Relaxed crystal structures

ZrBrCl (R3m), relaxed in r2SCAN+rVV10:
{"group": "R3m", "cell": {"a": 3.466, "c": 19.986}, "sites": [["Zr", "3a", 0, 0, 0], ["Cl", "3a", 0, 0, 0.2489], ["Br", "3a", 0, 0, 0.4259]]}

CsSnBr2Cl (P4/mmm), relaxed in r2SCAN+rVV10:
{"group": "P4/mmm", "cell": {"a": 5.787, "c": 5.497}, "sites": [["Cs", "1d", 0.5, 0.5, 0.5], ["Sn", "1a", 0, 0, 0], ["Br", "2f", 0, 0.5, 0], ["Cl", "1b", 0, 0, 0.5]]}

RbAuBr2Cl (C2/m), relaxed in r2SCAN+rVV10:
{"group": "I2/m", "cell": {"a": 8.018, "b": 7.297, "c": 10.646, "beta": 96.64}, "sites": [["Rb", "4i", 0.5179, 0, 0.2563], ["Au", "2a", 0, 0, 0], ["Au", "2c", 0, 0, 0.5], ["Br", "8j", 0.2219, 0.2387, 0.0304], ["Cl", "4i", 0.9338, 0, 0.2832]]}

Cs2Au2BrCl5 (I4mm), relaxed in r2SCAN+rVV10:
{"group": "I4mm", "cell": {"a": 7.379, "c": 10.983}, "sites": [["Cs", "4b", 0, 0.5, 0.25], ["Au", "2a", 0, 0, 0.0005], ["Au", "2a", 0, 0, 0.5083], ["Cl", "8c", 0.2245, 0.2245, 0.001], ["Br", "2a", 0, 0, 0.2871], ["Cl", "2a", 0, 0, 0.7195]]}

CsInBr2Cl (I4/mmm), relaxed in r2SCAN+rVV10:
{"group": "I4/mmm", "cell": {"a": 8.074, "c": 10.881}, "sites": [["Cs", "4d", 0, 0.5, 0.25], ["In", "2a", 0, 0, 0], ["In", "2b", 0, 0, 0.5], ["Br", "8h", 0.2356, 0.2356, 0], ["Cl", "4e", 0, 0, 0.2327]]}

RbAuBrCl2 (C2/m), relaxed in r2SCAN+rVV10:
{"group": "I2/m", "cell": {"a": 7.804, "b": 7.012, "c": 11.083, "beta": 100.54}, "sites": [["Rb", "4i", 0.4832, 0, 0.2725], ["Au", "2a", 0, 0, 0], ["Au", "2c", 0, 0, 0.5], ["Cl", "8j", 0.2158, 0.2352, 0.0331], ["Br", "4i", 0.9262, 0, 0.2772]]}

CsAuCl3 (I4/mcm), no spin, relaxed in r2SCAN+rVV10:
{"group": "I4/mcm", "cell": {"a": 7.581, "c": 9.989}, "sites": [["Cs", "4a", 0, 0, 0.25], ["Au", "4d", 0, 0.5, 0], ["Cl", "4b", 0, 0.5, 0.25], ["Cl", "8h", 0.2173, 0.7173, 0]]}
